Relaxed crystal structures

ThFe3Co2 (P6/mmm), relaxed in r2SCAN:
{"group": "P6/mmm", "cell": {"a": 5.124, "c": 3.966}, "sites": [["Th", "1a", 0, 0, 0], ["Co", "2c", "1/3", "2/3", 0], ["Fe", "3g", 0.5, 0, 0.5]]}

CaFe3Co2 (P6/mmm), relaxed in r2SCAN:
{"group": "P6/mmm", "cell": {"a": 5.12, "c": 3.903}, "sites": [["Ca", "1a", 0, 0, 0], ["Co", "2c", "1/3", "2/3", 0], ["Fe", "3g", 0.5, 0, 0.5]]}

LuFe2Co3 (P6/mmm), relaxed in r2SCAN:
{"group": "P6/mmm", "cell": {"a": 4.969, "c": 3.868}, "sites": [["Lu", "1a", 0, 0, 0], ["Fe", "2c", "1/3", "2/3", 0], ["Co", "3g", 0.5, 0, 0.5]]}

ScFe2Co3 (P6/mmm), relaxed in r2SCAN:
{"group": "P6/mmm", "cell": {"a": 4.883, "c": 3.889}, "sites": [["Sc", "1a", 0, 0, 0], ["Fe", "2c", "1/3", "2/3", 0], ["Co", "3g", 0.5, 0, 0.5]]}

ZrFe2Co3 (P6/mmm), relaxed in r2SCAN:
{"group": "P6/mmm", "cell": {"a": 4.875, "c": 3.887}, "sites": [["Zr", "1a", 0, 0, 0], ["Fe", "2c", "1/3", "2/3", 0], ["Co", "3g", 0.5, 0, 0.5]]}

ScFe2Co3 (P4/mmm), relaxed in r2SCAN:
{"group": "P4/mmm", "cell": {"a": 2.931, "c": 8.881}, "sites": [["Sc", "1a", 0, 0, 0], ["Co", "2h", 0.5, 0.5, 0.1953], ["Fe", "2g", 0, 0, 0.3429], ["Co", "1d", 0.5, 0.5, 0.5]]}

ScFe2Co3 (R3m), relaxed in r2SCAN:
{"group": "R3m", "cell": {"a": 4.81, "c": 11.553}, "sites": [["Sc", "3a", 0, 0, 0.375], ["Fe", "3a", 0, 0, 0.6275], ["Fe", "3a", 0, 0, -0.0027], ["Co", "9b", 0.4999, 0.5001, 0.4989]]}
